Relaxed structures: Im-3m Ta(110) on Pmn21 Cu2MgSiS4(110)

16 cells of Ta(110) on 2 of Cu2MgSiS4(110), with [1-11] along [1-11]; the film is strained by +2.1% and −3.2% in the plane and +0.7% along its normal. The learned potential PET-MAD placed the film on the substrate, for up to three pairs of terminations. DFT then relaxed up to 6 Å on each side of the interface, with the rest of the substrate held and the rest of the film rigid, and the same atoms of each slab alone.

The interface (Cu32Mg16S64Si16Ta80), relaxed in r2SCAN+rVV10:
208
Lattice="6.1539 9.8552 0 -6.1539 9.8552 0 0 0 43.2" pbc="T T F"
S -2.507 12.093 7.02
S 3.647 12.093 7.02
S 0.833 4.789 7.542
S 0.833 14.645 7.542
Mg -0.291 2.689 7.789
Mg -0.291 12.544 7.789
Cu -3.209 13.986 7.965
Cu 2.945 13.986 7.965
S -2.393 8.83 8.147
S 3.761 8.83 8.147
Si -3.058 10.763 8.601
Si 3.096 10.763 8.601
S -5.216 10.693 8.675
S 0.938 10.693 8.675
Cu -0.316 8.843 8.82
Cu -0.316 18.698 8.82
S -2.069 5.454 9.348
S -2.069 15.309 9.348
Si 0.078 5.375 9.435
Si 0.078 15.23 9.435
S 0.879 7.3 9.853
Cu -2.971 7.523 9.893
Cu 3.183 7.523 9.893
S 0.879 17.155 9.853
Cu -0.021 1.809 10.537
S -2.311 11.485 10.521
S 3.843 11.485 10.521
Cu -0.021 11.664 10.537
S 0.669 3.972 10.967
Mg -3.019 13.793 11.029
S 0.669 13.827 10.967
Mg 3.134 13.793 11.029
S -2.39 8.082 12.017
Mg 0.043 8.143 11.985
S 3.764 8.082 12.017
Mg 0.043 17.998 11.985
Cu -3.085 10.235 12.324
Cu 3.069 10.235 12.324
S -5.353 10.434 12.359
S 0.801 10.435 12.359
Cu -0.008 4.706 13.031
Cu -0.008 14.561 13.031
S -2.276 4.773 13.222
S -2.276 14.628 13.222
Si -3.03 6.746 13.557
S 0.987 6.677 13.638
Si 3.124 6.746 13.557
S 0.987 16.532 13.638
S -2.09 11.15 14.172
S 4.064 11.15 14.172
Si 0.047 1.226 14.253
Si 0.047 11.081 14.253
S 0.801 3.199 14.588
S 0.801 13.054 14.588
Cu -3.085 13.121 14.779
Cu 3.069 13.121 14.779
S -2.276 7.393 15.451
S 3.878 7.393 15.451
Cu -0.008 7.592 15.486
Cu -0.008 17.448 15.486
S -5.469 9.76 15.807
S 0.685 9.76 15.807
Mg -3.017 9.698 15.879
Mg 3.137 9.698 15.879
Mg 0.06 3.992 16.795
Mg 0.06 13.847 16.795
S -2.392 3.93 16.867
S -2.392 13.785 16.867
Cu -3.085 6.097 17.187
Cu 3.069 6.097 17.187
S 0.801 6.297 17.223
S 0.801 16.153 17.223
Cu -0.008 0.568 17.895
Cu -0.008 10.424 17.895
S -2.276 10.491 18.086
S 3.878 10.491 18.086
Si -3.03 12.464 18.421
Si 3.124 12.464 18.421
S 0.987 2.539 18.502
S 0.987 12.395 18.502
S -2.09 7.013 19.036
S 4.064 7.013 19.036
Si 0.047 6.944 19.117
Si 0.047 16.799 19.117
S -5.353 8.917 19.451
S 0.801 8.917 19.451
Cu -3.085 8.984 19.643
Cu 3.069 8.984 19.643
S -2.276 13.111 20.315
S 3.878 13.111 20.315
Cu -0.008 3.455 20.35
Cu -0.008 13.31 20.35
Mg -3.144 5.473 20.542
S 0.754 5.606 20.673
S 0.605 15.489 20.734
Mg 3.251 5.61 20.944
Mg 0.077 0.214 21.521
Mg 0.25 9.846 21.555
S 3.751 9.989 21.616
S -2.182 9.646 21.818
Cu -3.69 12.665 22.044
S 0.638 12.091 22.186
Cu 2.909 12.059 22.169
S 0.402 2.4 22.506
S -2.317 6.12 22.699
Cu 0.164 16.463 22.782
Cu 0.008 6.034 22.858
S 4.099 6.864 22.948
S 1.069 8.182 23.039
Si -2.902 8.121 23.138
S -4.987 8.571 23.087
Si 3.113 8.717 23.172
S -2.069 13.676 23.245
Mg -1.559 11.339 23.641
S 3.654 12.873 24.278
Mg 1.133 12.823 24.433
Si -0.425 2.155 24.669
Cu -3.125 5.306 24.767
Cu -5.99 9.6 24.838
S 0.34 5.081 25.043
Cu 3.695 6.234 25.058
Cu 1.344 7.247 25.055
S 0.857 16.058 25.145
S -2.036 7.927 25.154
S 3.326 9.709 25.155
S -3.41 10.883 25.234
S 0.082 10.401 25.332
Si -1.519 13.718 25.324
Ta -0.881 6.386 26.806
Ta 2.196 11.285 26.85
Ta 3.747 13.687 26.825
Ta 0.289 3.314 26.918
Ta -3.566 6.994 26.926
Ta -2.001 9.547 26.939
Ta 4.963 10.628 26.88
Ta 1.066 14.38 26.942
Ta 1.816 5.727 27.049
Ta 3.349 8.136 27.004
Ta -0.481 12.063 27.031
Ta -3.203 12.546 27.037
Ta -0.078 17.516 26.959
Ta 0.7 8.804 27.1
Ta -4.729 10.013 27.094
Ta -1.652 15.161 27.296
Ta 0.848 1.766 29.339
Ta -0.302 4.836 29.278
Ta -2.957 5.426 29.28
Ta -1.441 7.914 29.308
Ta 5.494 9.163 29.32
Ta 2.791 9.799 29.306
Ta 0.103 10.393 29.343
Ta -2.61 11.011 29.344
Ta 4.335 12.236 29.274
Ta 1.672 12.83 29.299
Ta 0.526 15.925 29.317
Ta 2.391 4.224 29.381
Ta 3.937 6.731 29.445
Ta 1.233 7.3 29.366
Ta -4.119 8.508 29.356
Ta -1.027 13.459 29.421
Ta 0.295 3.301 31.671
Ta -2.397 3.917 31.671
Ta 1.833 5.765 31.671
Ta -0.859 6.381 31.671
Ta -3.551 6.997 31.671
Ta 3.372 8.229 31.671
Ta 0.68 8.844 31.671
Ta -2.013 9.46 31.671
Ta -4.705 10.076 31.671
Ta 4.91 10.692 31.671
Ta 2.218 11.308 31.671
Ta -0.474 11.924 31.671
Ta -3.167 12.54 31.671
Ta 1.064 14.388 31.671
Ta -1.628 15.004 31.671
Ta -0.09 17.468 31.671
Ta 0.871 1.761 34.045
Ta 2.41 4.224 34.045
Ta -0.283 4.84 34.045
Ta -2.975 5.456 34.045
Ta 3.948 6.688 34.045
Ta 1.256 7.304 34.045
Ta -1.437 7.92 34.045
Ta -4.129 8.536 34.045
Ta 5.487 9.152 34.045
Ta 2.794 9.768 34.045
Ta 0.102 10.384 34.045
Ta -2.59 11 34.045
Ta 4.333 12.232 34.045
Ta 1.64 12.848 34.045
Ta -1.052 13.463 34.045
Ta 0.487 15.927 34.045
Ta 0.293 3.3 36.266
Ta -2.399 3.916 36.266
Ta 1.831 5.764 36.266
Ta -0.861 6.38 36.266
Ta -3.553 6.996 36.266
Ta 3.37 8.227 36.266
Ta 0.678 8.844 36.266
Ta -2.015 9.459 36.266
Ta -4.707 10.075 36.266
Ta 4.908 10.691 36.266
Ta 2.216 11.307 36.266
Ta -0.476 11.923 36.266
Ta -3.169 12.539 36.266
Ta 1.062 14.387 36.266
Ta -1.63 15.003 36.266
Ta -0.092 17.467 36.266

The strained slab of Im-3m Ta(110) alone (Ta80), relaxed in r2SCAN+rVV10:
80
Lattice="6.1539 9.8552 0 -6.1539 9.8552 0 0 0 22.4" pbc="T T F"
Ta 0.287 3.285 6.618
Ta -2.405 3.902 6.618
Ta 1.824 5.749 6.618
Ta -0.867 6.365 6.618
Ta -3.56 6.981 6.618
Ta 3.363 8.213 6.618
Ta 0.671 8.828 6.618
Ta -2.022 9.445 6.618
Ta -4.715 10.06 6.618
Ta 4.902 10.678 6.617
Ta 2.209 11.292 6.618
Ta -0.483 11.909 6.618
Ta -3.175 12.524 6.618
Ta 1.056 14.371 6.618
Ta -1.637 14.989 6.618
Ta -0.099 17.452 6.618
Ta 0.863 1.745 8.857
Ta 2.401 4.209 8.857
Ta -0.291 4.825 8.857
Ta -2.983 5.441 8.857
Ta 3.94 6.673 8.857
Ta 1.247 7.289 8.857
Ta -1.445 7.905 8.857
Ta -4.138 8.521 8.857
Ta 5.478 9.137 8.857
Ta 2.786 9.753 8.857
Ta 0.093 10.368 8.857
Ta -2.599 10.985 8.857
Ta 4.324 12.216 8.857
Ta 1.632 12.832 8.857
Ta -1.061 13.448 8.857
Ta 0.478 15.912 8.857
Ta 0.282 3.284 11.202
Ta -2.41 3.9 11.202
Ta 1.821 5.748 11.202
Ta -0.871 6.364 11.202
Ta -3.564 6.98 11.202
Ta 3.36 8.212 11.202
Ta 0.667 8.828 11.202
Ta -2.025 9.444 11.202
Ta -4.718 10.06 11.202
Ta 4.898 10.676 11.202
Ta 2.206 11.292 11.202
Ta -0.487 11.908 11.202
Ta -3.179 12.524 11.202
Ta 1.052 14.371 11.202
Ta -1.641 14.987 11.202
Ta -0.102 17.451 11.202
Ta 0.859 1.744 13.576
Ta 2.397 4.208 13.576
Ta -0.295 4.824 13.576
Ta -2.987 5.44 13.576
Ta 3.936 6.671 13.576
Ta 1.244 7.287 13.576
Ta -1.449 7.903 13.576
Ta -4.141 8.519 13.576
Ta 5.474 9.135 13.576
Ta 2.782 9.751 13.576
Ta 0.09 10.367 13.576
Ta -2.603 10.983 13.576
Ta 4.321 12.215 13.576
Ta 1.628 12.831 13.576
Ta -1.064 13.447 13.576
Ta 0.474 15.911 13.576
Ta 0.281 3.283 15.797
Ta -2.412 3.899 15.797
Ta 1.819 5.747 15.797
Ta -0.873 6.363 15.797
Ta -3.566 6.979 15.797
Ta 3.358 8.211 15.797
Ta 0.665 8.827 15.797
Ta -2.027 9.443 15.797
Ta -4.719 10.059 15.797
Ta 4.896 10.675 15.797
Ta 2.204 11.291 15.797
Ta -0.489 11.907 15.797
Ta -3.181 12.523 15.797
Ta 1.05 14.371 15.797
Ta -1.642 14.986 15.797
Ta -0.104 17.45 15.797
